Relaxed structures from a DFT study of C at the Σ13 (320)[001] symmetric tilt grain boundary in fcc Cu

They can include metastable forms and reference structures, such as a clean host or a free molecule. Learned potentials proposed many of the starting structures, and made any amorphous part.

A slab (CCu150), relaxed in r2SCAN with the first 24 atoms held:
151
Lattice="5.3635 6.4461 0 -5.3635 6.4461 0 0 0 37.28" pbc="T T F"
Cu 0.001 3.443 16.398
Cu -1.787 9.889 16.398
Cu 1.788 9.889 16.398
Cu 0.001 1.024 16.873
Cu -1.787 7.47 16.873
Cu 1.788 7.47 16.873
Cu -1.787 4.942 17.011
Cu 1.788 4.942 17.011
Cu 0.001 11.388 17.011
Cu -1.787 2.52 18.138
Cu 1.788 2.519 18.138
Cu -3.575 6.287 18.144
Cu 0.001 6.287 18.144
Cu 3.576 6.287 18.144
Cu 0.001 8.966 18.138
Cu -1.787 4.937 19.281
Cu 1.788 4.937 19.281
Cu 0.001 11.383 19.281
Cu 0.001 1.023 19.424
Cu -1.787 7.469 19.424
Cu 1.788 7.469 19.424
Cu 0.001 3.444 19.907
Cu -1.787 9.89 19.907
Cu 1.788 9.89 19.907
Cu 0.002 1.627 6.451
Cu -1.72 7.889 6.502
Cu 1.723 7.889 6.502
C 0.001 3.692 6.718
Cu -1.42 5.349 6.815
Cu 1.423 5.349 6.816
Cu 0.002 11.993 6.898
Cu -1.785 2.977 7.316
Cu 1.788 2.978 7.317
Cu 0.002 9.484 7.344
Cu -3.52 6.909 7.756
Cu 3.524 6.908 7.756
Cu 0.002 7.015 7.923
Cu -3.532 4.484 8.219
Cu 3.535 4.484 8.218
Cu 0.002 4.426 8.544
Cu -1.803 8.475 8.841
Cu 1.807 8.475 8.841
Cu 0.001 1.933 8.896
Cu -1.797 5.966 9.329
Cu 1.8 5.965 9.329
Cu 0.002 12.391 9.297
Cu -1.816 3.467 9.848
Cu 1.819 3.467 9.847
Cu 0.001 9.932 9.795
Cu -3.567 7.438 10.332
Cu 3.569 7.439 10.332
Cu 0.001 7.452 10.364
Cu -3.585 4.959 10.777
Cu 3.588 4.96 10.778
Cu 0.001 4.983 10.874
Cu 0.001 2.49 11.34
Cu -1.778 8.925 11.332
Cu 1.779 8.925 11.331
Cu 0.002 0.015 11.791
Cu -1.8 6.454 11.831
Cu 1.802 6.455 11.831
Cu -1.8 3.963 12.289
Cu 1.803 3.964 12.289
Cu 0 10.405 12.276
Cu -3.576 7.951 12.846
Cu 3.577 7.95 12.847
Cu 0.001 7.945 12.853
Cu -3.59 5.462 13.255
Cu 0.001 5.468 13.29
Cu 3.592 5.461 13.255
Cu 0.001 2.978 13.838
Cu -1.784 9.415 13.833
Cu 1.784 9.415 13.832
Cu 0 0.53 14.309
Cu -1.792 6.972 14.324
Cu 1.793 6.972 14.325
Cu -1.796 4.443 14.702
Cu 1.797 4.444 14.702
Cu 0 10.882 14.704
Cu -3.576 8.465 15.41
Cu 0 8.461 15.411
Cu 3.577 8.464 15.408
Cu -3.581 5.969 15.691
Cu 0 5.97 15.702
Cu 3.581 5.969 15.691
Cu -3.575 5.968 20.596
Cu 0 5.969 20.596
Cu 3.576 5.968 20.595
Cu -3.575 8.464 20.885
Cu 0 8.464 20.882
Cu 3.576 8.463 20.885
Cu -1.786 4.443 21.594
Cu 1.789 4.442 21.593
Cu 0.001 10.889 21.593
Cu 0.001 0.528 21.971
Cu -1.787 6.974 21.971
Cu 1.789 6.974 21.971
Cu 0.001 2.973 22.459
Cu -1.786 9.42 22.46
Cu 1.789 9.42 22.46
Cu -3.574 5.463 23.027
Cu 0.002 5.464 23.028
Cu 3.577 5.464 23.027
Cu -3.574 7.953 23.444
Cu 0.002 7.953 23.443
Cu 3.577 7.953 23.444
Cu -1.786 3.966 24.017
Cu 1.789 3.966 24.017
Cu 0.001 10.411 24.016
Cu 0.001 0.015 24.468
Cu -1.786 6.461 24.468
Cu 1.789 6.462 24.468
Cu 0.001 2.488 24.959
Cu -1.787 8.934 24.959
Cu 1.789 8.934 24.96
Cu -3.574 4.966 25.486
Cu 0.001 4.966 25.487
Cu 3.577 4.966 25.486
Cu -3.574 7.454 25.945
Cu 0.002 7.455 25.945
Cu 3.577 7.455 25.945
Cu -1.786 3.479 26.483
Cu 1.789 3.478 26.482
Cu 0.001 9.925 26.482
Cu -1.786 5.963 26.952
Cu 1.79 5.963 26.952
Cu 0.002 12.409 26.952
Cu 0.002 2.005 27.441
Cu -1.786 8.451 27.442
Cu 1.79 8.451 27.442
Cu -3.574 4.476 27.949
Cu 0.003 4.476 27.95
Cu 3.578 4.475 27.949
Cu -3.574 6.973 28.414
Cu 0.002 6.973 28.415
Cu 3.578 6.973 28.415
Cu -1.785 2.976 28.999
Cu 1.79 2.976 28.999
Cu 0.003 9.422 28.999
Cu -1.785 5.462 29.462
Cu 1.791 5.462 29.463
Cu 0.002 11.908 29.463
Cu 0.002 1.509 29.915
Cu -1.786 7.956 29.915
Cu 1.791 7.956 29.915
Cu 0.003 3.991 30.352
Cu -1.785 10.437 30.352
Cu 1.79 10.437 30.351
Cu -3.574 6.47 30.77
Cu 0.003 6.471 30.77
Cu 3.578 6.469 30.771

A slab (CCu150), relaxed in r2SCAN with the first 24 atoms held:
151
Lattice="5.3635 6.4461 0 -5.3635 6.4461 0 0 0 37.28" pbc="T T F"
Cu 0.001 3.443 16.398
Cu -1.787 9.889 16.398
Cu 1.788 9.889 16.398
Cu 0.001 1.024 16.873
Cu -1.787 7.47 16.873
Cu 1.788 7.47 16.873
Cu -1.787 4.942 17.011
Cu 1.788 4.942 17.011
Cu 0.001 11.388 17.011
Cu -1.787 2.52 18.138
Cu 1.788 2.519 18.138
Cu -3.575 6.287 18.144
Cu 0.001 6.287 18.144
Cu 3.576 6.287 18.144
Cu 0.001 8.966 18.138
Cu -1.787 4.937 19.281
Cu 1.788 4.937 19.281
Cu 0.001 11.383 19.281
Cu 0.001 1.023 19.424
Cu -1.787 7.469 19.424
Cu 1.788 7.469 19.424
Cu 0.001 3.444 19.907
Cu -1.787 9.89 19.907
Cu 1.788 9.89 19.907
Cu -1.786 7.848 6.43
Cu -0.045 1.458 6.5
Cu 1.836 7.904 6.5
Cu -1.786 5.441 6.917
Cu 1.813 5.461 6.919
C -1.786 9.682 6.898
Cu -0.023 11.907 6.92
Cu 1.73 2.976 7.286
Cu 0.061 9.423 7.286
Cu -1.786 2.975 7.36
Cu -3.59 6.907 7.805
Cu 0.017 6.908 7.805
Cu 3.577 6.956 7.877
Cu -3.565 4.454 8.281
Cu -0.007 4.455 8.281
Cu 3.577 4.501 8.339
Cu 0.008 2.012 8.856
Cu -1.787 8.446 8.863
Cu 1.783 8.458 8.856
Cu -1.786 5.968 9.331
Cu 1.778 5.973 9.358
Cu 0.013 12.419 9.358
Cu -1.787 3.48 9.825
Cu 1.78 3.486 9.821
Cu 0.01 9.932 9.82
Cu -3.571 7.454 10.34
Cu -0.003 7.454 10.34
Cu 3.577 7.448 10.361
Cu -3.568 4.966 10.794
Cu -0.005 4.966 10.793
Cu 3.577 4.972 10.809
Cu 0.002 2.483 11.33
Cu -1.786 8.936 11.34
Cu 1.788 8.93 11.331
Cu 0.01 0.014 11.836
Cu -1.786 6.465 11.812
Cu 1.78 6.459 11.836
Cu -1.787 3.963 12.284
Cu 1.785 3.965 12.277
Cu 0.006 10.412 12.277
Cu 3.577 7.952 12.849
Cu -3.574 7.954 12.852
Cu 0.001 7.954 12.851
Cu -3.566 5.463 13.261
Cu -0.007 5.463 13.261
Cu 3.576 5.463 13.266
Cu -0.001 2.974 13.832
Cu -1.787 9.425 13.84
Cu 1.79 9.42 13.832
Cu 0.001 0.529 14.324
Cu -1.788 6.977 14.317
Cu 1.788 6.975 14.324
Cu -1.787 4.439 14.706
Cu 1.784 4.444 14.699
Cu 0.005 10.89 14.7
Cu -3.575 8.465 15.408
Cu 0.001 8.465 15.409
Cu 3.576 8.463 15.41
Cu -3.573 5.969 15.691
Cu -0.002 5.969 15.692
Cu 3.576 5.968 15.693
Cu -3.575 5.968 20.596
Cu 0.001 5.968 20.596
Cu 3.576 5.97 20.595
Cu -3.575 8.464 20.885
Cu 0.001 8.464 20.885
Cu 3.576 8.464 20.882
Cu -1.786 4.444 21.594
Cu 1.789 4.444 21.594
Cu 0.001 10.889 21.594
Cu 0.001 0.528 21.971
Cu -1.787 6.975 21.971
Cu 1.789 6.975 21.971
Cu 0.001 2.975 22.46
Cu -1.786 9.421 22.459
Cu 1.79 9.421 22.46
Cu -3.574 5.464 23.028
Cu 0.002 5.464 23.028
Cu 3.577 5.465 23.027
Cu -3.574 7.954 23.444
Cu 0.002 7.954 23.444
Cu 3.577 7.954 23.443
Cu -1.786 3.967 24.017
Cu 1.79 3.967 24.017
Cu 0.001 10.413 24.017
Cu 0.001 0.017 24.469
Cu -1.787 6.463 24.469
Cu 1.79 6.463 24.468
Cu 0.001 2.489 24.96
Cu -1.787 8.935 24.959
Cu 1.789 8.935 24.96
Cu -3.574 4.967 25.487
Cu 0.002 4.967 25.487
Cu 3.577 4.968 25.487
Cu -3.574 7.456 25.946
Cu 0.002 7.456 25.946
Cu 3.577 7.457 25.946
Cu -1.786 3.48 26.483
Cu 1.79 3.48 26.484
Cu 0.002 9.926 26.483
Cu -1.786 5.965 26.953
Cu 1.79 5.965 26.953
Cu 0.002 12.411 26.953
Cu 0.002 2.007 27.442
Cu -1.786 8.453 27.441
Cu 1.79 8.453 27.442
Cu -3.573 4.477 27.95
Cu 0.002 4.477 27.95
Cu 3.578 4.477 27.95
Cu -3.573 6.975 28.416
Cu 0.002 6.975 28.415
Cu 3.578 6.975 28.416
Cu -1.785 2.978 29
Cu 1.791 2.978 29
Cu 0.003 9.424 29
Cu -1.786 5.463 29.464
Cu 1.791 5.464 29.463
Cu 0.003 11.91 29.464
Cu 0.003 1.512 29.916
Cu -1.785 7.958 29.916
Cu 1.791 7.958 29.916
Cu 0.003 3.993 30.352
Cu -1.784 10.439 30.353
Cu 1.79 10.439 30.353
Cu -3.573 6.472 30.772
Cu 0.002 6.472 30.77
Cu 3.579 6.472 30.772

A slab (CCu149), relaxed in r2SCAN with the first 24 atoms held:
150
Lattice="5.3635 6.4461 0 -5.3635 6.4461 0 0 0 37.28" pbc="T T F"
Cu 0.001 3.443 16.398
Cu -1.787 9.889 16.398
Cu 1.788 9.889 16.398
Cu 0.001 1.024 16.873
Cu -1.787 7.47 16.873
Cu 1.788 7.47 16.873
Cu -1.787 4.942 17.011
Cu 1.788 4.942 17.011
Cu 0.001 11.388 17.011
Cu -1.787 2.52 18.138
Cu 1.788 2.519 18.138
Cu -3.575 6.287 18.144
Cu 0.001 6.287 18.144
Cu 3.576 6.287 18.144
Cu 0.001 8.966 18.138
Cu -1.787 4.937 19.281
Cu 1.788 4.937 19.281
Cu 0.001 11.383 19.281
Cu 0.001 1.023 19.424
Cu -1.787 7.469 19.424
Cu 1.788 7.469 19.424
Cu 0.001 3.444 19.907
Cu -1.787 9.89 19.907
Cu 1.788 9.89 19.907
Cu 0.002 1.496 6.51
Cu -1.785 7.942 6.512
Cu 1.79 7.942 6.51
Cu -1.786 5.474 6.94
Cu 1.789 5.474 6.94
Cu 0.002 11.921 6.941
Cu -1.786 2.986 7.36
Cu 1.789 2.986 7.36
Cu 0.002 9.432 7.361
Cu -3.574 6.944 7.829
Cu 0.002 6.944 7.831
Cu 3.577 6.944 7.829
Cu -3.574 4.456 8.283
Cu 0.002 4.456 8.283
Cu 3.577 4.456 8.283
Cu 0.002 2.006 8.867
Cu -1.786 8.452 8.867
Cu 1.79 8.452 8.866
Cu -1.786 5.961 9.348
Cu 1.79 5.961 9.348
Cu 0.002 12.407 9.348
Cu -1.786 3.485 9.825
Cu 1.789 3.485 9.825
Cu 0.001 9.931 9.825
Cu -3.575 7.449 10.347
Cu 0.001 7.449 10.348
Cu 3.577 7.449 10.347
Cu -3.575 4.963 10.798
Cu 0.001 4.963 10.798
Cu 3.577 4.962 10.799
Cu 0.001 2.487 11.333
Cu -1.787 8.932 11.333
Cu 1.789 8.932 11.333
Cu 0.001 0.013 11.824
Cu -1.787 6.458 11.824
Cu 1.789 6.459 11.825
Cu -1.787 3.963 12.284
Cu 1.789 3.963 12.284
Cu 0.001 10.409 12.285
Cu 0.001 7.95 12.851
Cu -3.575 7.95 12.85
Cu 3.577 7.95 12.85
Cu -3.575 5.46 13.26
Cu 0.001 5.46 13.259
Cu 3.577 5.46 13.26
Cu 0.001 2.971 13.834
Cu -1.787 9.417 13.833
Cu 1.789 9.417 13.833
Cu 0.001 0.526 14.321
Cu -1.787 6.972 14.32
Cu 1.789 6.972 14.321
Cu -1.787 4.44 14.703
Cu 1.789 4.439 14.704
Cu 0.001 10.886 14.704
Cu -3.575 8.463 15.412
Cu 0 8.463 15.411
Cu 3.577 8.463 15.412
Cu -3.575 5.967 15.692
Cu 0.001 5.968 15.691
Cu 3.576 5.967 15.693
Cu -3.574 5.967 20.595
Cu 0 5.969 20.599
Cu 3.576 5.966 20.595
Cu -3.577 8.463 20.884
Cu 0.001 8.464 20.873
Cu 3.579 8.462 20.886
Cu -1.785 4.439 21.594
Cu 1.787 4.439 21.593
Cu 0.001 10.884 21.592
Cu 0.001 0.523 21.972
Cu -1.792 6.973 21.974
Cu 1.793 6.972 21.973
Cu 0 2.972 22.469
Cu -1.791 9.418 22.458
Cu 1.793 9.416 22.457
Cu -3.576 5.458 23.027
Cu 0.001 5.462 23.031
Cu 3.579 5.458 23.027
Cu -3.581 7.95 23.447
Cu 0.001 7.956 23.415
Cu 3.584 7.95 23.447
Cu -1.785 3.96 24.021
Cu 1.787 3.961 24.022
Cu 0.001 10.404 24.012
Cu 0.001 0.009 24.473
Cu -1.792 6.456 24.461
Cu 1.795 6.457 24.461
Cu 0.002 2.483 24.981
Cu -1.795 8.929 24.956
Cu 1.797 8.93 24.956
Cu -3.579 4.957 25.486
Cu 0.002 4.956 25.496
Cu 3.581 4.957 25.486
Cu 0.001 7.463 25.885
Cu -3.573 7.447 25.953
Cu 3.576 7.448 25.952
Cu -1.793 3.46 26.509
Cu 1.795 3.459 26.509
Cu 0.002 9.93 26.472
Cu -1.8 5.943 26.931
Cu 1.804 5.942 26.931
Cu 0.001 12.414 26.965
Cu 0.002 1.992 27.474
Cu -1.775 8.454 27.455
Cu 1.779 8.454 27.454
Cu 0.001 4.407 27.957
Cu -3.557 4.494 27.968
Cu 3.561 4.493 27.968
Cu 0.003 6.926 28.253
Cu -3.532 6.994 28.423
Cu 3.536 6.992 28.423
Cu 0.002 9.495 28.932
Cu -1.879 2.926 29.109
Cu 1.883 2.928 29.108
Cu -1.779 5.468 29.506
Cu 1.782 5.468 29.507
Cu 0.002 11.986 29.456
Cu 0.002 1.601 29.93
Cu -1.44 7.831 30.032
Cu 1.444 7.831 30.033
C 0.001 6.211 30.078
Cu 0.001 4.118 30.384
Cu -1.709 10.465 30.369
Cu 1.714 10.464 30.37
Cu -3.577 6.576 30.751
Cu 3.581 6.577 30.751

A slab (Cu149), relaxed in r2SCAN with the first 24 atoms held:
149
Lattice="5.3635 6.4461 0 -5.3635 6.4461 0 0 0 37.28" pbc="T T F"
Cu 0.001 3.443 16.398
Cu -1.787 9.889 16.398
Cu 1.788 9.889 16.398
Cu 0.001 1.024 16.873
Cu -1.787 7.47 16.873
Cu 1.789 7.47 16.873
Cu -1.787 4.942 17.011
Cu 1.788 4.942 17.011
Cu 0.001 11.389 17.011
Cu -1.787 2.519 18.138
Cu 1.788 2.519 18.138
Cu -3.575 6.287 18.144
Cu 0.001 6.287 18.144
Cu 3.576 6.287 18.144
Cu 0.001 8.966 18.138
Cu -1.787 4.937 19.281
Cu 1.788 4.937 19.281
Cu 0.001 11.383 19.281
Cu 0.001 1.022 19.424
Cu -1.787 7.469 19.424
Cu 1.788 7.469 19.424
Cu 0.001 3.444 19.907
Cu -1.787 9.89 19.907
Cu 1.789 9.89 19.907
Cu 0.002 1.498 6.51
Cu -1.785 7.945 6.511
Cu 1.79 7.946 6.511
Cu -1.785 5.477 6.94
Cu 1.79 5.478 6.941
Cu 0.002 11.923 6.94
Cu -1.785 2.988 7.36
Cu 1.79 2.988 7.361
Cu 0.002 9.435 7.36
Cu -3.573 6.946 7.829
Cu 0.002 6.947 7.83
Cu 3.578 6.947 7.829
Cu -3.573 4.458 8.282
Cu 0.002 4.459 8.283
Cu 3.578 4.458 8.282
Cu 0.002 2.008 8.866
Cu -1.786 8.454 8.867
Cu 1.79 8.454 8.867
Cu -1.786 5.964 9.347
Cu 1.79 5.964 9.348
Cu 0.002 12.409 9.347
Cu -1.786 3.487 9.824
Cu 1.789 3.487 9.825
Cu 0.002 9.933 9.825
Cu -3.574 7.451 10.347
Cu 0.002 7.452 10.348
Cu 3.577 7.451 10.347
Cu -3.574 4.965 10.797
Cu 0.002 4.965 10.799
Cu 3.577 4.965 10.798
Cu 0.001 2.488 11.334
Cu -1.787 8.935 11.333
Cu 1.789 8.935 11.334
Cu 0.001 0.014 11.824
Cu -1.787 6.461 11.824
Cu 1.789 6.461 11.824
Cu -1.787 3.965 12.284
Cu 1.789 3.965 12.284
Cu 0.001 10.411 12.285
Cu 3.577 7.952 12.85
Cu -3.574 7.952 12.85
Cu 0.001 7.952 12.851
Cu -3.574 5.462 13.259
Cu 0.001 5.462 13.261
Cu 3.577 5.462 13.26
Cu 0.002 2.973 13.834
Cu -1.786 9.419 13.834
Cu 1.789 9.419 13.834
Cu 0.001 0.528 14.32
Cu -1.787 6.974 14.319
Cu 1.789 6.974 14.32
Cu -1.786 4.441 14.703
Cu 1.789 4.441 14.703
Cu 0.001 10.887 14.703
Cu -3.575 8.464 15.411
Cu 0.001 8.464 15.412
Cu 3.577 8.464 15.411
Cu -3.574 5.968 15.692
Cu 0.001 5.969 15.693
Cu 3.576 5.968 15.692
Cu -3.575 5.97 20.596
Cu 0.001 5.969 20.598
Cu 3.576 5.97 20.596
Cu -3.575 8.464 20.884
Cu 0.001 8.465 20.883
Cu 3.576 8.464 20.884
Cu -1.787 4.443 21.593
Cu 1.789 4.443 21.593
Cu 0.001 10.891 21.593
Cu 0.001 0.529 21.974
Cu -1.786 6.975 21.972
Cu 1.788 6.975 21.972
Cu 0.001 2.974 22.459
Cu -1.786 9.422 22.462
Cu 1.788 9.422 22.462
Cu -3.572 5.466 23.027
Cu 0.001 5.463 23.031
Cu 3.575 5.466 23.027
Cu -3.572 7.954 23.445
Cu 0.002 7.955 23.446
Cu 3.575 7.954 23.445
Cu -1.786 3.967 24.016
Cu 1.788 3.967 24.016
Cu 0.001 10.417 24.015
Cu 0.001 0.018 24.47
Cu -1.783 6.464 24.469
Cu 1.784 6.464 24.469
Cu 0.001 2.487 24.955
Cu -1.785 8.938 24.962
Cu 1.787 8.938 24.962
Cu -3.571 4.972 25.486
Cu 0.001 4.966 25.493
Cu 3.572 4.972 25.486
Cu -3.568 7.457 25.946
Cu 3.57 7.457 25.946
Cu 0.001 7.456 25.956
Cu -1.786 3.479 26.482
Cu 1.788 3.48 26.482
Cu 0.001 9.932 26.477
Cu -1.775 5.97 26.957
Cu 1.778 5.97 26.957
Cu 0.001 12.416 26.95
Cu 0.002 2.007 27.433
Cu -1.775 8.452 27.445
Cu 1.778 8.452 27.445
Cu -3.571 4.481 27.94
Cu 3.574 4.48 27.94
Cu 0.001 4.49 27.963
Cu -3.568 6.974 28.412
Cu 3.571 6.974 28.412
Cu 0.002 6.959 28.494
Cu -1.784 2.985 28.989
Cu 1.788 2.985 28.989
Cu 0.002 9.422 28.994
Cu 0.002 11.898 29.447
Cu -1.757 5.48 29.465
Cu 1.76 5.48 29.465
Cu 0.002 1.503 29.903
Cu -1.798 7.959 29.888
Cu 1.801 7.959 29.888
Cu 0.002 3.962 30.325
Cu -1.801 10.446 30.337
Cu 1.805 10.446 30.337
Cu -3.588 6.462 30.753
Cu 3.591 6.463 30.753

A slab (CCu149), relaxed in r2SCAN with the first 24 atoms held:
150
Lattice="5.3635 6.4461 0 -5.3635 6.4461 0 0 0 37.28" pbc="T T F"
Cu 0.001 3.443 16.398
Cu -1.787 9.889 16.398
Cu 1.788 9.889 16.398
Cu 0.001 1.024 16.873
Cu -1.787 7.47 16.873
Cu 1.788 7.47 16.873
Cu -1.787 4.942 17.011
Cu 1.788 4.942 17.011
Cu 0.001 11.388 17.011
Cu -1.787 2.52 18.138
Cu 1.788 2.519 18.138
Cu -3.575 6.287 18.144
Cu 0.001 6.287 18.144
Cu 3.576 6.287 18.144
Cu 0.001 8.966 18.138
Cu -1.787 4.937 19.281
Cu 1.788 4.937 19.281
Cu 0.001 11.383 19.281
Cu 0.001 1.023 19.424
Cu -1.787 7.469 19.424
Cu 1.788 7.469 19.424
Cu 0.001 3.444 19.907
Cu -1.787 9.89 19.907
Cu 1.788 9.89 19.907
Cu 0.003 1.497 6.512
Cu -1.785 7.943 6.511
Cu 1.789 7.942 6.512
Cu -1.786 5.475 6.941
Cu 1.789 5.475 6.941
Cu 0.002 11.921 6.94
Cu -1.786 2.986 7.361
Cu 1.79 2.987 7.36
Cu 0.002 9.433 7.36
Cu -3.573 6.944 7.83
Cu 0.001 6.944 7.83
Cu 3.578 6.944 7.83
Cu -3.574 4.456 8.283
Cu 0.002 4.456 8.283
Cu 3.578 4.456 8.283
Cu 0.002 2.006 8.867
Cu -1.786 8.452 8.867
Cu 1.79 8.452 8.868
Cu -1.786 5.961 9.348
Cu 1.79 5.962 9.348
Cu 0.002 12.408 9.347
Cu -1.787 3.485 9.825
Cu 1.79 3.486 9.825
Cu 0.001 9.931 9.825
Cu -3.574 7.45 10.348
Cu 0.001 7.449 10.348
Cu 3.577 7.449 10.348
Cu -3.575 4.963 10.798
Cu 0.001 4.963 10.798
Cu 3.577 4.963 10.798
Cu 0.001 2.487 11.333
Cu -1.787 8.933 11.334
Cu 1.789 8.933 11.334
Cu 0.001 0.013 11.824
Cu -1.787 6.459 11.824
Cu 1.789 6.459 11.824
Cu -1.787 3.963 12.284
Cu 1.789 3.963 12.284
Cu 0.001 10.409 12.286
Cu -3.575 7.951 12.851
Cu 0.001 7.951 12.851
Cu 3.577 7.95 12.852
Cu -3.575 5.46 13.26
Cu 0.001 5.46 13.26
Cu 3.577 5.461 13.26
Cu 0.001 2.972 13.834
Cu -1.787 9.418 13.834
Cu 1.79 9.417 13.834
Cu 0.001 0.526 14.32
Cu -1.786 6.972 14.32
Cu 1.788 6.972 14.32
Cu -1.786 4.44 14.703
Cu 1.789 4.441 14.703
Cu 0.002 10.885 14.704
Cu -3.575 8.463 15.412
Cu 0.001 8.463 15.412
Cu 3.576 8.463 15.414
Cu -3.575 5.968 15.691
Cu 0.001 5.968 15.692
Cu 3.576 5.968 15.691
Cu -3.575 5.968 20.598
Cu 0.001 5.967 20.598
Cu 3.576 5.969 20.597
Cu -3.572 8.463 20.882
Cu 0.001 8.464 20.884
Cu 3.574 8.464 20.881
Cu -1.791 4.441 21.594
Cu 1.793 4.441 21.594
Cu 0 10.892 21.595
Cu 0 0.532 21.968
Cu -1.784 6.972 21.973
Cu 1.786 6.971 21.972
Cu 0.001 2.976 22.449
Cu -1.781 9.421 22.461
Cu 1.783 9.421 22.46
Cu -3.575 5.466 23.033
Cu 0.001 5.453 23.03
Cu 3.577 5.467 23.033
Cu 0.001 7.947 23.443
Cu -3.567 7.959 23.432
Cu 3.569 7.96 23.432
Cu -1.797 3.965 24.02
Cu 1.8 3.965 24.02
Cu 0.001 10.413 24.02
Cu 0.001 0.03 24.451
Cu -1.78 6.454 24.47
Cu 1.782 6.455 24.47
Cu 0.001 2.507 24.934
Cu -1.769 8.931 24.962
Cu 1.771 8.932 24.962
Cu -3.585 4.968 25.502
Cu 0.001 4.96 25.498
Cu 3.587 4.967 25.502
Cu -3.561 7.468 25.907
Cu 3.562 7.467 25.907
Cu 0.002 7.438 25.964
Cu -1.819 3.484 26.485
Cu 1.821 3.484 26.485
Cu 0.001 9.92 26.512
Cu 0.001 12.413 26.921
Cu -1.8 5.948 26.967
Cu 1.804 5.947 26.968
Cu 0.001 2.023 27.371
Cu -1.76 8.452 27.461
Cu 1.764 8.452 27.462
Cu 0.002 4.469 27.947
Cu -3.637 4.482 28.013
Cu 3.64 4.482 28.014
Cu -3.604 6.989 28.313
Cu 3.608 6.988 28.314
Cu 0.001 6.937 28.427
Cu -1.782 2.958 28.958
Cu 1.787 2.959 28.958
Cu 0.001 9.328 29.108
Cu -1.851 5.381 29.492
Cu 1.855 5.381 29.491
Cu 0.002 1.566 29.836
Cu -1.962 7.758 29.91
Cu 1.965 7.758 29.911
Cu 0.002 3.998 30.341
Cu -4.145 5.969 30.36
Cu 4.146 5.97 30.363
Cu -1.817 10.141 30.448
Cu 1.82 10.142 30.447
C 0.001 10.891 30.444
Cu 0.002 6.451 30.731
